Relaxed surfaces of CdZnTe2 (P-4m2)

Miller indices refer to the conventional cell with roughly a = 4.4 Å, c = 6.3 Å. A slab's termination, or an adsorbate's site, needn't be the most stable one. Unless it was free, the lattice is the bulk crystal's, which may come from another functional.

A (112) slab (4 Cd, 8 Te and 4 Zn atoms), relaxed in RPBE:
16
Lattice="6.472 0 0 0 9.1926 0 0 0 21.4557" pbc="T T F"
Te 5.003 2.223 6.988
Te 4.768 7.063 7.164
Cd 6.154 4.678 7.82
Zn 6.157 0.013 7.908
Cd 3.389 2.343 9.35
Zn 3.378 6.959 9.456
Te 1.732 9.162 9.602
Te 1.772 4.74 9.73
Te 5.008 6.89 11.726
Te 4.968 2.468 11.853
Zn 0.142 4.671 12
Cd 0.153 0.095 12.106
Zn 2.921 2.425 13.548
Cd 2.918 6.952 13.636
Te 1.532 4.567 14.291
Te 1.767 0.214 14.468

A (112) slab with CO added as an adsorbate (1 C, 4 Cd, 1 O, 8 Te and 4 Zn atoms), relaxed in RPBE with the first 8 atoms held:
18
Lattice="6.472 0 0 0 9.1926 0 0 0 21.4557" pbc="T T F"
Te 5.003 2.223 5.738
Te 4.768 7.063 5.914
Cd 6.154 4.678 6.57
Zn 6.157 0.013 6.658
Cd 3.389 2.343 8.1
Zn 3.378 6.959 8.206
Te 1.732 9.162 8.352
Te 1.772 4.74 8.48
Te 5.012 6.896 10.476
Te 4.949 2.47 10.603
Zn 0.139 4.649 10.733
Cd 0.159 0.122 10.841
Cd 2.916 6.96 12.373
Zn 3.069 2.446 12.51
Te 1.519 4.584 13.032
Te 1.747 0.207 13.221
C 4.284 2.541 14.513
O 4.613 2.534 15.604

A (112) slab with CO added as an adsorbate (1 C, 4 Cd, 1 O, 8 Te and 4 Zn atoms), relaxed in RPBE with the first 8 atoms held:
18
Lattice="6.472 0 0 0 9.1926 0 0 0 21.4557" pbc="T T F"
Te 5.003 2.223 5.738
Te 4.768 7.063 5.914
Cd 6.154 4.678 6.57
Zn 6.157 0.013 6.658
Cd 3.389 2.343 8.1
Zn 3.378 6.959 8.206
Te 1.732 9.162 8.352
Te 1.772 4.74 8.48
Te 5.007 6.893 10.472
Te 4.966 2.467 10.604
Zn 0.139 4.675 10.744
Cd 0.159 0.093 10.855
Zn 2.919 2.425 12.297
Cd 2.951 6.949 12.418
Te 1.528 4.57 13.034
Te 1.768 0.214 13.219
C 4.877 6.905 15.509
O 5.31 6.972 16.56
